Relaxed structures: P41212 TeO2(101) on R-3c AlF3(10-11)

2 cells of TeO2(101) on 4 of AlF3(10-11), with [010] along [1-210]; the film is strained by +0.4% and −2.3% in the plane and +0.7% along its normal. The learned potential PET-MAD placed the film on the substrate, for up to three pairs of terminations. DFT then relaxed up to 6 Å on each side of the interface, with the rest of the substrate held and the rest of the film rigid, and the same atoms of each slab alone.

The interface (40 Al, 120 F, 80 O and 40 Te atoms), relaxed in r2SCAN+rVV10:
280
Lattice="-9.5902 0 0 4.7951 -8.7683 0 0 0 53.76" pbc="T T F"
F 4.537 -8.569 6.819
F 2.139 -4.184 6.819
F 0.054 -7.799 6.907
F -2.343 -3.415 6.907
F 2.534 -7.51 8.097
F 0.136 -3.125 8.097
Al 4.347 -7.992 8.334
Al 1.949 -3.608 8.334
Al 0.701 -7.998 8.388
Al -1.697 -3.613 8.388
F -3.57 -8.697 8.915
F -4.673 -6.446 8.913
F -0.985 -5.078 8.946
F -5.967 -4.313 8.915
F -7.07 -2.062 8.913
F -3.382 -0.694 8.946
F -0.943 -8.672 9.353
F -3.341 -4.287 9.353
F 0.656 -6.737 9.548
F -1.741 -2.353 9.548
F 1.376 -4.39 9.814
F -1.022 -0.006 9.814
Al -4.825 -5.073 10.082
Al -7.223 -0.689 10.082
Al 0.009 -5.33 10.45
Al -2.388 -0.946 10.45
F -6.228 -6.112 10.867
F -8.625 -1.727 10.867
F -1.385 -6.222 10.968
F -3.782 -1.838 10.968
F -2.855 -8.195 11.272
F 1.879 -8.225 11.304
F -5.253 -3.811 11.272
F -0.518 -3.841 11.304
F -3.789 -5.882 11.423
F -6.187 -1.498 11.423
F 0.952 -5.881 11.819
F -1.446 -1.497 11.819
Al -2.43 -6.778 12.276
Al 2.428 -6.775 12.279
Al -4.828 -2.394 12.276
Al 0.031 -2.391 12.279
F -0.957 -7.682 12.871
F 3.839 -7.682 12.871
F -3.354 -3.298 12.871
F 1.441 -3.298 12.871
F -1.913 -5.357 13.269
F 2.882 -5.357 13.269
F -4.311 -0.973 13.269
F 0.484 -0.973 13.269
F -3.354 -7.417 13.667
F 1.441 -7.417 13.667
F -5.752 -3.033 13.667
F -0.957 -3.033 13.667
Al -4.795 -8.318 14.254
Al 0 -8.318 14.254
Al -7.193 -3.933 14.254
Al -2.398 -3.933 14.254
F -3.839 -4.834 14.841
F 0.956 -4.834 14.841
F -6.236 -0.45 14.841
F -1.441 -0.45 14.841
F -5.28 -6.894 15.239
F -0.485 -6.894 15.239
F -7.677 -2.51 15.239
F -2.882 -2.51 15.239
F -6.236 -4.569 15.637
F -1.441 -4.569 15.637
F -8.634 -0.185 15.637
F -3.839 -0.185 15.637
Al -4.795 -5.47 16.224
Al 0 -5.47 16.224
Al -7.193 -1.086 16.224
Al -2.398 -1.086 16.224
F -3.354 -6.371 16.811
F 1.441 -6.371 16.811
F -5.752 -1.986 16.811
F -0.957 -1.986 16.811
F -1.913 -8.43 17.209
F 2.882 -8.43 17.209
F -4.311 -4.046 17.209
F 0.484 -4.046 17.209
F -5.752 -6.106 17.607
F -0.957 -6.106 17.607
F -8.149 -1.722 17.607
F -3.354 -1.722 17.607
Al -2.398 -7.006 18.194
Al 2.398 -7.006 18.194
Al -4.795 -2.622 18.194
Al 0 -2.622 18.194
F -3.839 -7.907 18.781
F 0.956 -7.907 18.781
F -6.236 -3.523 18.781
F -1.441 -3.523 18.781
F -2.882 -5.583 19.179
F 1.913 -5.583 19.179
F -5.28 -1.198 19.179
F -0.485 -1.198 19.179
F -1.441 -7.642 19.577
F 3.354 -7.642 19.577
F -3.839 -3.258 19.577
F 0.956 -3.258 19.577
Al -4.795 -8.543 20.164
Al 0 -8.543 20.164
Al -7.193 -4.159 20.164
Al -2.398 -4.159 20.164
F -5.752 -5.06 20.751
F -0.956 -5.06 20.751
F -8.149 -0.675 20.751
F -3.354 -0.675 20.751
F -4.311 -7.119 21.149
F 0.484 -7.119 21.149
F -6.708 -2.735 21.149
F -1.913 -2.735 21.149
F -3.362 -4.801 21.55
F 1.438 -4.798 21.55
F -5.747 -0.409 21.553
F -0.963 -0.402 21.558
Al -4.811 -5.709 22.121
Al -0.014 -5.69 22.143
Al -7.175 -1.319 22.14
Al -2.395 -1.309 22.157
F -1.486 -6.559 22.739
F 3.302 -6.572 22.675
F -3.804 -2.277 22.731
F 0.984 -2.217 22.724
F -2.869 -8.673 23.146
F 1.841 -8.655 23.136
F -5.303 -4.295 23.1
F -0.473 -4.262 23.145
F -3.877 -6.345 23.513
F 0.927 -6.328 23.529
F -6.184 -1.954 23.514
F -1.421 -1.968 23.528
Al -2.45 -7.24 24.113
Al 2.393 -7.178 24.103
Al -4.769 -2.937 24.094
Al 0.064 -2.835 24.125
F 3.816 -8.174 24.489
F -0.9 -8.015 24.657
F -3.358 -3.901 24.718
F 1.451 -3.755 24.752
F 2.85 -5.762 25.108
F -4.244 -1.498 25.061
F 0.5 -1.392 25.102
F -2.001 -5.855 25.169
F -3.435 -7.828 25.513
F 1.408 -7.816 25.542
F -5.726 -3.489 25.503
F -0.915 -3.503 25.525
Al -4.757 -0.07 25.918
Al 4.615 -8.678 26.02
Al -2.269 -4.412 26.129
Al -7.157 -4.37 26.255
F -1.497 -1.04 26.496
F -6.281 -0.567 26.557
F 3.862 -7.347 26.788
F 1.093 -5.219 26.914
F -3.145 -3.306 27.082
F -7.662 -2.842 27.052
O -1.642 -5.297 27.597
O -4.073 -0.593 27.566
O -8.953 -0.495 27.654
O -5.982 -4.694 27.773
Te -5.101 -2.129 28.071
Te -0.134 -2.146 28.055
O 0.311 -7.044 28.589
O -4.149 -6.615 28.567
Te 2.014 -7.878 28.758
Te -2.73 -7.777 28.822
Te -0.551 -5.313 29.114
O -1.444 -1.355 29.313
Te -5.31 -5.207 29.419
O -6.234 -1.28 29.427
O -3.98 -2.727 29.453
O 0.91 -2.648 29.523
O 2.93 -6.495 29.88
O -1.744 -6.51 30.031
O -1.779 -3.982 30.348
O -3.369 -8.57 30.408
O 1.49 -8.643 30.411
O -6.638 -3.936 30.54
Te -2.458 -2.291 30.729
Te -7.286 -2.21 30.849
Te -4.829 -8.129 31.901
Te -0.005 -8.125 31.874
O -4.23 -6.341 32.003
O 0.6 -6.338 31.965
O -5.469 -1.905 32.045
O -0.701 -1.933 32.033
O -3.643 -3.776 32.575
O 1.144 -3.765 32.606
Te -2.585 -5.31 32.861
Te 2.206 -5.307 32.856
O -8.401 -0.195 33.077
O -3.605 -0.195 33.077
O -1.209 -7.655 33.545
O 3.586 -7.655 33.545
Te -4.975 -2.561 33.734
Te -0.18 -2.561 33.734
O -6.044 -4.089 34.002
O -1.249 -4.089 34.002
O -3.155 -5.857 34.592
O 1.64 -5.857 34.592
O -6.636 -1.549 34.553
O -1.841 -1.549 34.553
Te -2.374 -8.521 34.749
Te 2.421 -8.521 34.749
Te -4.772 -5.615 35.946
Te 0.023 -5.615 35.946
O -0.758 -8.282 36.103
O 4.038 -8.282 36.103
O -4.238 -3.819 36.145
O 0.557 -3.819 36.145
O -8.442 -1.279 36.692
O -3.647 -1.279 36.692
Te -7.373 -2.807 36.961
Te -2.578 -2.807 36.961
O -3.605 -6.481 37.151
O 1.19 -6.481 37.151
O -6.004 -5.173 37.618
O -1.209 -5.173 37.618
Te -4.975 -0.079 37.808
Te -0.18 -0.079 37.808
O -6.044 -1.607 38.075
O -1.249 -1.607 38.075
O -1.841 -7.835 38.626
O 2.955 -7.835 38.626
O -3.155 -3.374 38.665
O 1.64 -3.374 38.665
Te -2.374 -6.038 38.822
Te 2.421 -6.038 38.822
Te -4.772 -3.133 40.02
Te 0.023 -3.133 40.02
O -5.553 -5.8 40.176
O -0.758 -5.8 40.176
O -4.238 -1.337 40.218
O 0.557 -1.337 40.218
O -3.647 -7.565 40.766
O 1.148 -7.565 40.766
Te -7.373 -0.325 41.035
Te -2.578 -0.325 41.035
O -3.605 -3.998 41.224
O 1.19 -3.998 41.224
O -6.004 -2.69 41.692
O -1.209 -2.69 41.692
Te -4.975 -6.365 41.881
Te -0.18 -6.365 41.881
O -1.252 -7.921 42.162
O 3.543 -7.921 42.162
O -6.653 -5.354 42.68
O -1.858 -5.354 42.68
O -7.959 -0.975 42.724
O -3.164 -0.975 42.724
Te -7.184 -3.557 42.907
Te -2.389 -3.557 42.907
O -4.165 -7.605 44.09
O 0.63 -7.605 44.09
Te -4.766 -0.601 44.056
Te 0.029 -0.601 44.056
O -5.6 -3.286 44.364
O -0.805 -3.286 44.364
O -3.811 -5.153 44.934
O 0.984 -5.153 44.934
Te -2.554 -6.552 45.165
Te 2.241 -6.552 45.165
O -8.263 -1.432 45.274
O -3.468 -1.432 45.274
O -5.803 -0.098 45.833
O -1.008 -0.098 45.833
Te -5.118 -3.878 46.109
Te -0.323 -3.878 46.109
O -6.288 -5.32 46.441
O -1.493 -5.32 46.441
O -3.165 -7.535 46.656
O 1.63 -7.535 46.656
Te -7.256 -0.792 46.831
Te -2.46 -0.792 46.831
O -6.461 -2.587 46.932
O -1.666 -2.587 46.932

The strained slab of P41212 TeO2(101) alone (80 O and 40 Te atoms), relaxed in r2SCAN+rVV10:
120
Lattice="-9.5902 0 0 4.7951 -8.7683 0 0 0 33.6" pbc="T T F"
O -8.88 -0.289 7.281
O -4.085 -0.289 7.281
Te -4.855 -2.086 7.373
Te -0.06 -2.086 7.373
O -5.56 -4.109 7.527
O -0.764 -4.109 7.527
O -3.903 -6.331 7.759
O 0.893 -6.331 7.76
Te -2.743 -7.775 8.09
Te 2.052 -7.776 8.09
O -3.414 -2.765 8.369
O 1.38 -2.765 8.369
O -5.896 -1.456 8.894
O -1.101 -1.455 8.894
Te -4.961 -5.101 9.011
Te -0.166 -5.101 9.012
O -1.417 -6.49 9.24
O 3.378 -6.49 9.239
O -3.205 -8.364 9.832
O 1.591 -8.364 9.832
O -6.562 -4.038 10.093
O -1.766 -4.038 10.093
Te -7.164 -2.283 10.132
Te -2.368 -2.283 10.132
Te -4.792 -8.092 11.288
Te 0.004 -8.091 11.288
O -4.252 -6.301 11.488
O 0.543 -6.3 11.488
O -5.568 -1.91 11.461
O -0.773 -1.909 11.461
O -3.655 -3.733 12.017
O 1.14 -3.734 12.017
Te -2.586 -5.286 12.286
Te 2.21 -5.286 12.286
O -8.409 -0.19 12.492
O -3.614 -0.19 12.492
O -1.217 -7.651 12.959
O 3.578 -7.651 12.959
Te -4.984 -2.557 13.149
Te -0.189 -2.557 13.149
O -6.053 -4.085 13.416
O -1.258 -4.085 13.416
O -3.163 -5.853 14.006
O 1.632 -5.853 14.006
O -6.644 -1.545 13.967
O -1.849 -1.545 13.967
Te -2.383 -8.516 14.163
Te 2.412 -8.516 14.163
Te -4.78 -5.611 15.361
Te 0.015 -5.611 15.361
O -0.766 -8.278 15.517
O 4.029 -8.278 15.517
O -4.246 -3.815 15.559
O 0.549 -3.815 15.559
O -8.45 -1.275 16.106
O -3.655 -1.275 16.106
Te -7.381 -2.803 16.375
Te -2.586 -2.803 16.375
O -3.614 -6.476 16.565
O 1.181 -6.476 16.565
O -6.012 -5.169 17.032
O -1.217 -5.169 17.032
Te -4.984 -0.074 17.222
Te -0.189 -0.074 17.222
O -6.053 -1.603 17.49
O -1.257 -1.603 17.49
O -1.849 -7.831 18.04
O 2.946 -7.831 18.04
O -3.163 -3.37 18.079
O 1.632 -3.37 18.079
Te -2.383 -6.034 18.236
Te 2.413 -6.034 18.236
Te -4.78 -3.129 19.434
Te 0.015 -3.129 19.434
O -5.561 -5.795 19.591
O -0.766 -5.795 19.591
O -4.246 -1.332 19.632
O 0.549 -1.332 19.632
O -3.655 -7.561 20.18
O 1.14 -7.561 20.18
Te -7.381 -0.32 20.449
Te -2.586 -0.32 20.449
O -3.614 -3.994 20.638
O 1.181 -3.994 20.638
O -6.012 -2.686 21.106
O -1.217 -2.686 21.106
Te -4.984 -6.36 21.295
Te -0.189 -6.36 21.295
O -1.26 -7.916 21.576
O 3.535 -7.916 21.576
O -6.661 -5.35 22.094
O -1.866 -5.35 22.094
O -7.967 -0.971 22.138
O -3.172 -0.971 22.138
Te -7.193 -3.553 22.321
Te -2.398 -3.553 22.321
O -4.173 -7.601 23.504
O 0.622 -7.601 23.504
Te -4.775 -0.597 23.47
Te 0.02 -0.597 23.47
O -5.608 -3.282 23.778
O -0.813 -3.282 23.778
O -3.819 -5.149 24.348
O 0.976 -5.149 24.348
Te -2.562 -6.547 24.579
Te 2.233 -6.547 24.579
O -8.271 -1.427 24.688
O -3.476 -1.427 24.688
O -5.812 -0.094 25.247
O -1.016 -0.094 25.247
Te -5.126 -3.874 25.523
Te -0.331 -3.874 25.523
O -6.296 -5.316 25.856
O -1.501 -5.316 25.856
O -3.173 -7.53 26.07
O 1.622 -7.53 26.07
Te -7.264 -0.788 26.245
Te -2.469 -0.788 26.245
O -6.469 -2.583 26.346
O -1.674 -2.583 26.346
